Relaxed structures: P213 RuSi(110) on I-43d Th3Sb4(110)

2 cells of RuSi(110) on 1 of Th3Sb4(110), with [1-11] along [1-1-1]; the film is strained by +0.3% and +0.3% in the plane and −0.2% along its normal. The learned potential PET-MAD placed the film on the substrate, for up to three pairs of terminations. DFT then relaxed up to 6 Å on each side of the interface, with the rest of the substrate held and the rest of the film rigid, and the same atoms of each slab alone.

The interface (56 Ru, 28 Sb, 56 Si and 21 Th atoms), relaxed in r2SCAN+rVV10:
161
Lattice="8.1685 0 0 -2.7228 7.7014 0 0 0 60.48" pbc="T T F"
Sb 1.761 0.184 7.104
Sb 6 2.664 7.99
Th 1.974 7.524 8.143
Th 6.002 5.675 8.912
Sb 2.898 4.56 9.088
Th 0.715 2.246 9.412
Sb 2.797 0.008 10.519
Sb 6.885 0.046 10.473
Th 4.749 2.503 11.151
Sb -0.882 4.379 11.465
Th 2.071 5.739 12.011
Sb 1.796 2.54 12.648
Th -2.042 7.22 12.879
Sb 5.881 0.695 13.713
Sb 4.519 4.546 13.713
Th -0.681 3.369 14.547
Sb 0.435 6.391 14.778
Th 3.404 1.925 15.38
Sb 0.435 0.615 15.982
Th 3.404 6.257 16.214
Sb 1.418 3.851 17.048
Sb 5.502 3.851 17.048
Th -0.681 6.257 17.882
Sb 4.519 0.615 18.113
Th -0.681 1.925 18.715
Sb 4.519 6.391 19.317
Th 3.404 3.369 19.549
Sb 1.796 0.695 20.383
Sb 0.435 4.546 20.383
Th 2.042 7.22 21.216
Sb 5.881 2.54 21.448
Th -2.042 5.776 22.05
Sb 3.158 4.466 22.652
Th 0.681 2.407 22.884
Sb 2.779 0 23.717
Sb 6.864 0 23.717
Th 4.765 2.407 24.551
Sb -0.933 4.45 24.758
Th 2.027 5.729 25.368
Sb 1.809 2.528 26.135
Th -1.986 7.246 26.173
Sb 5.905 0.731 26.969
Sb 4.491 4.447 27.048
Th -0.784 3.394 27.881
Sb 0.377 6.413 28.076
Th 3.702 1.779 29.213
Th 3.365 6.325 29.271
Sb 0.625 1.108 29.667
Sb 6.141 4.84 30.264
Si 6.154 1.998 30.841
Si 0.796 5.949 30.985
Ru 0.199 3.581 31.322
Si 2.549 3.659 31.503
Ru 2.687 7.477 31.567
Si 5.134 7.439 31.775
Ru 1.48 1.263 32.246
Ru 4.27 5.146 32.206
Ru 4.241 2.213 32.311
Ru -1.13 5.991 32.383
Si 3.39 0.066 33.051
Ru 6.958 1.664 33.112
Si 6.094 3.874 33.165
Ru 1.545 5.445 33.191
Si 0.721 3 33.693
Si 3.434 6.791 33.795
Si 0.765 0.098 34.207
Si 3.462 3.918 34.167
Ru 2.806 1.669 34.794
Si 5.194 1.689 34.766
Si -0.237 5.524 34.815
Ru 5.531 5.539 34.812
Ru 6.969 0.275 35.648
Ru 6.958 3.152 35.577
Ru 1.518 6.99 35.585
Ru 1.52 4.085 35.662
Si 0.727 1.96 36.436
Ru 4.236 3.565 36.441
Si 3.45 5.811 36.436
Ru -1.21 7.416 36.441
Si 3.439 1.054 37.018
Si 6.162 4.905 37.018
Si 6.163 2.023 37.52
Si 0.717 5.874 37.52
Ru 0.1 3.604 38.095
Si 2.48 3.601 38.101
Ru 2.823 7.454 38.095
Si 5.203 7.451 38.101
Ru 1.517 1.212 38.896
Ru 4.24 5.062 38.896
Ru 4.235 2.178 38.959
Ru -1.21 6.029 38.959
Si 3.45 0.035 39.755
Ru 6.958 1.64 39.759
Si 6.173 3.886 39.755
Ru 1.513 5.49 39.759
Si 0.716 2.98 40.337
Si 3.439 6.83 40.337
Si 0.717 0.098 40.839
Si 3.44 3.948 40.839
Ru 2.823 1.678 41.414
Si 5.203 1.675 41.42
Si -0.243 5.526 41.42
Ru 5.546 5.529 41.414
Ru 6.963 3.137 42.215
Ru 1.517 6.988 42.215
Ru 6.958 0.253 42.278
Ru 1.513 4.104 42.278
Si 0.727 1.96 43.074
Ru 4.236 3.565 43.078
Si 3.45 5.811 43.074
Ru -1.21 7.416 43.078
Si 3.439 1.054 43.656
Si 6.162 4.905 43.656
Si 6.163 2.023 44.157
Si 0.717 5.874 44.157
Ru 0.1 3.604 44.733
Si 2.48 3.601 44.738
Ru 2.823 7.454 44.733
Si 5.203 7.451 44.738
Ru 1.517 1.212 45.533
Ru 4.24 5.062 45.533
Ru 4.235 2.178 45.596
Ru -1.21 6.029 45.596
Si 3.45 0.035 46.393
Ru 6.958 1.64 46.397
Si 6.173 3.886 46.393
Ru 1.513 5.49 46.397
Si 0.716 2.98 46.975
Si 3.439 6.83 46.975
Si 0.717 0.098 47.476
Si 3.44 3.948 47.476
Ru 2.823 1.678 48.052
Si 5.203 1.675 48.057
Si -0.243 5.526 48.057
Ru 5.546 5.529 48.052
Ru 6.962 3.148 48.823
Ru 1.517 6.998 48.823
Ru 6.97 0.253 48.899
Ru 1.524 4.103 48.899
Si 0.763 1.952 49.71
Ru 4.227 3.549 49.713
Si 3.486 5.803 49.71
Ru -1.219 7.4 49.713
Si 3.417 1.103 50.302
Si 6.14 4.954 50.302
Si 6.233 1.99 50.749
Si 0.788 5.841 50.749
Ru 0.064 3.63 51.276
Ru 2.787 7.481 51.276
Si 2.545 3.588 51.557
Si 5.268 7.439 51.557
Ru 1.591 1.306 52.094
Ru 4.314 5.157 52.094
Ru 4.372 2.178 52.217
Ru -1.074 6.029 52.217
Si 6.184 3.808 52.794
Si 0.738 7.659 52.794
Ru 7.028 1.536 52.956
Ru 1.582 5.387 52.956
Si 0.694 3.098 53.479
Si 3.417 6.948 53.479

The strained slab of P213 RuSi(110) alone (56 Ru and 56 Si atoms), relaxed in r2SCAN+rVV10:
112
Lattice="8.1685 0 0 -2.7228 7.7014 0 0 0 35.84" pbc="T T F"
Si 6.249 1.936 6.676
Si 0.804 5.787 6.676
Ru 0.03 3.494 7.21
Ru 2.753 7.345 7.21
Si 2.425 3.487 7.282
Si 5.147 7.338 7.282
Ru 1.482 1.201 7.958
Ru 4.205 5.051 7.958
Ru 4.271 2.167 8.07
Ru -1.175 6.018 8.07
Si 6.143 3.803 8.603
Si 0.697 7.653 8.603
Ru 6.97 1.51 8.891
Ru 1.524 5.361 8.891
Si 0.681 2.909 9.399
Si 3.404 6.76 9.399
Si 3.448 3.817 9.84
Si -1.998 7.668 9.84
Ru 2.818 1.537 10.448
Ru 5.541 5.388 10.448
Si 5.183 1.597 10.459
Si -0.263 5.447 10.459
Ru 6.959 0.122 11.341
Ru 6.956 3.021 11.278
Ru 1.513 3.973 11.341
Ru 1.51 6.872 11.278
Si 0.721 1.831 12.108
Ru 4.23 3.436 12.113
Si 3.444 5.682 12.108
Ru -1.216 7.287 12.113
Si 3.433 0.925 12.69
Si 6.156 4.776 12.69
Si 6.157 1.894 13.192
Si 0.711 5.745 13.192
Ru 0.094 3.474 13.767
Si 2.474 3.472 13.773
Ru 2.817 7.325 13.767
Si 5.197 7.322 13.773
Ru 1.511 1.083 14.568
Ru 4.229 2.049 14.631
Ru 4.234 4.933 14.568
Ru -1.216 5.9 14.631
Ru 6.952 1.511 15.431
Si 6.167 3.757 15.427
Ru 1.507 5.361 15.431
Si 0.721 7.607 15.427
Si 0.71 2.851 16.009
Si 3.433 6.701 16.009
Si 3.434 3.82 16.511
Si -2.012 7.67 16.511
Ru 2.817 1.549 17.086
Si 5.197 1.546 17.092
Si -0.249 5.397 17.092
Ru 5.54 5.4 17.086
Ru 6.952 0.124 17.95
Ru 6.957 3.008 17.887
Ru 1.506 3.975 17.95
Ru 1.511 6.859 17.887
Si 0.721 1.831 18.746
Si 3.444 5.682 18.746
Ru 4.23 3.436 18.75
Ru -1.216 7.287 18.75
Si 3.433 0.925 19.328
Si 6.156 4.776 19.328
Si 6.157 1.894 19.829
Si 0.711 5.745 19.829
Ru 0.094 3.474 20.405
Si 2.474 3.472 20.41
Ru 2.817 7.325 20.405
Si 5.197 7.322 20.41
Ru 1.511 1.083 21.205
Ru 4.234 4.933 21.205
Ru 4.229 2.049 21.268
Ru -1.216 5.9 21.268
Ru 6.952 1.511 22.069
Si 6.167 3.757 22.065
Ru 1.507 5.361 22.069
Si 0.721 7.607 22.065
Si 0.71 2.851 22.647
Si 3.433 6.701 22.647
Si 3.434 3.82 23.148
Si -2.012 7.67 23.148
Ru 2.817 1.549 23.724
Si 5.197 1.546 23.729
Si -0.249 5.397 23.729
Ru 5.54 5.4 23.724
Ru 6.956 3.019 24.495
Ru 1.511 6.869 24.495
Ru 6.964 0.124 24.571
Ru 1.518 3.974 24.571
Si 0.757 1.823 25.382
Ru 4.22 3.42 25.385
Si 3.48 5.674 25.382
Ru -1.225 7.271 25.385
Si 3.411 0.974 25.974
Si 6.134 4.825 25.974
Si 6.227 1.861 26.421
Si 0.782 5.712 26.421
Ru 0.058 3.501 26.948
Ru 2.781 7.351 26.948
Si 2.538 3.459 27.229
Si 5.261 7.31 27.229
Ru 1.585 1.177 27.766
Ru 4.308 5.027 27.766
Ru 4.366 2.049 27.889
Ru -1.08 5.9 27.889
Si 6.178 3.679 28.466
Si 0.732 7.53 28.466
Ru 7.022 1.407 28.628
Ru 1.576 5.258 28.628
Si 0.688 2.969 29.151
Si 3.411 6.819 29.151
